Relaxed surfaces of Cu2ZnGeTe4 (I-42m)

Miller indices refer to the conventional cell with roughly a = 6.0 Å, c = 11.9 Å. A slab's termination, or an adsorbate's site, needn't be the most stable one. Unless it was free, the lattice is the bulk crystal's, which may come from another functional.

A (001) slab (6 Cu, 3 Ge, 12 Te and 3 Zn atoms), relaxed in r2SCAN+rVV10:
24
Lattice="5.9951 0 0 0 5.9951 0 0 0 32.1315" pbc="T T F"
Cu 0 2.998 8.314
Te 4.27 1.355 8.493
Te 1.725 4.64 8.493
Zn 0 0 10.047
Ge 2.998 2.998 10.126
Te 1.478 1.512 11.693
Te 4.517 4.484 11.693
Cu 2.998 0 13.057
Cu 0 2.998 13.113
Te 4.497 1.485 14.486
Te 1.498 4.51 14.486
Ge 0 0 16.066
Zn 2.998 2.998 16.066
Te 1.498 1.485 17.646
Te 4.497 4.51 17.646
Cu 0 2.998 19.018
Cu 2.998 0 19.074
Te 4.517 1.512 20.438
Te 1.478 4.484 20.438
Ge 2.998 2.998 22.005
Zn 0 0 22.085
Te 1.725 1.355 23.639
Te 4.27 4.64 23.639
Cu 0 2.998 23.818

A (001) slab (6 Cu, 3 Ge, 12 Te and 3 Zn atoms), relaxed in r2SCAN+rVV10 with the first 12 atoms held:
24
Lattice="5.9951 0 0 0 5.9951 0 0 0 30.5514" pbc="T T F"
Ge 0 0 11.507
Zn 2.998 2.998 11.507
Te 1.491 1.491 13.087
Te 4.504 4.504 13.087
Cu 2.998 0 14.486
Cu 0 2.998 14.486
Te 4.488 1.507 15.884
Te 1.507 4.488 15.884
Zn 0 0 17.464
Ge 2.998 2.998 17.464
Te 1.507 1.507 19.044
Te 4.488 4.488 19.044
Te 2.001 2.001 7.185
Te 3.994 3.994 7.185
Cu 2.998 0 8.46
Cu 0 2.998 8.46
Te 4.539 1.456 9.919
Te 1.456 4.539 9.919
Cu 2.998 0 20.424
Cu 0 2.998 20.424
Te 4.681 1.314 21.886
Te 1.314 4.681 21.886
Zn 2.998 2.998 22.715
Ge 0 0 23.826

A (112) slab (6 Cu, 3 Ge, 12 Te and 3 Zn atoms), relaxed in r2SCAN+rVV10 with the first 8 atoms held:
24
Lattice="7.3115 0 0 0 8.4784 0 0 0 22.0839" pbc="T T F"
Te 1.108 2.131 10.584
Te 1.108 6.348 10.584
Te 4.919 0 10.68
Te 4.906 4.239 10.698
Zn 2.396 0 11.5
Cu 6.052 2.12 11.5
Ge 2.396 4.239 11.5
Cu 6.052 6.359 11.5
Te 3.629 2.082 7.052
Te 3.629 6.396 7.052
Te 0.063 0 7.199
Te 0.07 4.239 7.193
Ge 4.884 0 8.035
Cu 1.236 2.131 8.016
Zn 4.894 4.239 8.009
Cu 1.236 6.347 8.016
Te 6.019 1.988 14.083
Te 6.019 6.49 14.083
Te 2.274 0 14.154
Te 2.437 4.239 14.208
Cu 3.583 2.062 14.419
Zn 7.177 4.239 14.354
Cu 3.583 6.416 14.419
Ge 7.251 0 15.494

A (110) slab (6 Cu, 3 Ge, 12 Te and 3 Zn atoms), relaxed in r2SCAN+rVV10 with the first 8 atoms held:
24
Lattice="7.3115 0 0 -2.3958 6.9079 0 0 0 24.8692" pbc="T T F"
Zn 0 0 11.369
Te -0.052 2.652 11.369
Ge 2.458 3.454 11.369
Te 2.393 6.088 11.369
Cu 3.656 0 13.489
Te 3.745 2.538 13.478
Cu -1.198 3.454 13.489
Te -1.108 5.992 13.5
Ge -2.309 6.846 6.907
Te -0.199 2.625 7.014
Te 2.37 6.236 7.014
Zn 2.016 3.769 7.671
Cu -1.169 3.489 9.219
Te -1.178 6.041 9.228
Cu 1.237 6.869 9.219
Te 3.744 2.538 9.254
Te 0.001 2.63 15.578
Te 2.431 6.045 15.578
Ge -2.382 6.898 15.645
Zn 2.586 3.363 15.77
Cu 3.339 0.301 17.196
Cu 5.726 3.655 17.196
Te -1.216 6.068 17.792
Te 3.617 2.629 17.992

A (111) slab (12 Cu, 6 Ge, 24 Te and 6 Zn atoms), relaxed in r2SCAN+rVV10 with the first 20 atoms held:
48
Lattice="8.4784 0 0 -4.2392 12.646 0 0 0 25.7226" pbc="T T F"
Ge 0 5.612 10.605
Zn 4.239 5.612 10.605
Te 0 0.774 11.145
Te 4.239 0.782 11.124
Cu 2.12 2.096 11.603
Cu 6.359 2.096 11.603
Te -2.131 9.736 12.072
Te 2.131 9.736 12.072
Zn 0 11.225 12.602
Ge 4.239 11.225 12.602
Te 0 6.394 13.121
Te 4.239 6.387 13.142
Cu -2.12 7.708 13.6
Cu 2.12 7.708 13.6
Te 2.131 2.703 14.069
Te 6.348 2.703 14.069
Zn 0 4.191 14.599
Ge 4.239 4.191 14.599
Te 0 11.999 15.139
Te 4.239 12.007 15.118
Te 0 1.933 6.93
Te 4.239 1.938 7.069
Cu 2.068 2.806 7.971
Cu 6.411 2.806 7.971
Te -2.092 11.054 8.031
Te 2.092 11.054 8.031
Ge 0 12.499 8.628
Zn 4.239 12.564 8.566
Te 0 7.727 9.103
Te 4.239 7.733 9.135
Cu -2.127 9.045 9.609
Cu 2.127 9.045 9.609
Te 2.118 4.122 10.081
Te 6.361 4.122 10.081
Cu 2.137 0.693 15.656
Cu 6.341 0.693 15.656
Zn 4.239 9.575 16.004
Te -1.987 8.369 16.101
Te 1.987 8.369 16.101
Cu 2.078 6.059 17.016
Cu 6.4 6.059 17.016
Ge 0 10.057 17.031
Te 0 4.723 17.169
Te 4.239 4.815 17.176
Zn 4.239 2.261 17.912
Te 2.008 1.008 18.18
Te 6.47 1.008 18.18
Ge 0 2.661 18.951

A (102) slab (10 Cu, 5 Ge, 20 Te and 5 Zn atoms), relaxed in r2SCAN+rVV10:
40
Lattice="5.9951 0 0 0 16.9031 0 0 0 22.8513" pbc="T T F"
Te 1.453 4.278 6.814
Te 1.535 12.679 7.019
Te 1.468 8.421 7.075
Te 1.411 16.856 7.125
Zn 2.595 2.229 7.744
Cu 2.571 6.292 7.746
Ge 2.669 10.556 7.791
Cu 2.646 14.773 7.784
Cu 0.318 4.179 9.09
Te 4.592 6.122 9.217
Cu 0.223 12.609 9.237
Te 4.621 14.617 9.267
Ge 0.03 16.845 9.321
Te 4.669 2.194 9.363
Zn 0.079 8.274 9.356
Te 4.637 10.579 9.432
Te 1.596 4.144 11.33
Cu 3.104 2.091 11.365
Ge 3.155 6.272 11.426
Te 1.605 12.526 11.393
Zn 3.092 14.723 11.426
Te 1.605 0.017 11.458
Te 1.596 8.399 11.522
Cu 3.104 10.452 11.486
Te 4.637 1.964 13.419
Zn 0.079 4.269 13.496
Te 4.669 10.349 13.488
Ge 0.03 12.602 13.53
Te 4.592 6.421 13.634
Te 4.621 14.83 13.584
Cu 0.223 16.838 13.615
Cu 0.318 8.365 13.761
Ge 2.669 1.987 15.06
Cu 2.571 6.251 15.106
Zn 2.595 10.314 15.108
Cu 2.646 14.674 15.068
Te 1.411 12.59 15.726
Te 1.468 4.123 15.776
Te 1.535 16.768 15.832
Te 1.453 8.265 16.037

A (211) slab (8 Cu, 4 Ge, 16 Te and 4 Zn atoms), relaxed in r2SCAN+rVV10 with the first 12 atoms held:
32
Lattice="7.3115 0 0 -0.0621 11.1954 0 0 0 24.4054" pbc="T T F"
Cu 6.052 5.591 10.4
Te 3.683 6.435 10.757
Zn 4.854 1.592 11.054
Te 2.331 2.35 11.364
Cu 3.594 8.788 11.707
Te 1.225 9.64 12.044
Ge 2.396 4.788 12.361
Te 7.198 5.53 12.665
Cu 1.198 0.789 13.015
Te 6.141 1.633 13.373
Zn 7.249 7.985 13.669
Te 4.727 8.744 13.98
Te 2.266 4.044 7.237
Ge 4.13 2.328 7.833
Te 0.927 11.189 7.874
Cu 3.385 0.168 8.349
Te 7.032 7.22 8.632
Zn 1.965 5.998 8.877
Cu 1.298 2.327 8.963
Te 6.102 3.241 9.389
Ge 0.011 9.602 9.712
Te 4.778 10.311 10.072
Cu 6.109 3.949 14.419
Te 3.645 4.881 14.699
Ge 4.935 0.015 14.962
Cu 3.021 7.322 15.121
Te 2.413 0.63 15.295
Zn 1.936 3.154 15.643
Te 0.821 7.84 16.125
Cu 0.634 10.306 16.353
Te 6.983 3.439 16.787
Te 6.259 0.63 17.208
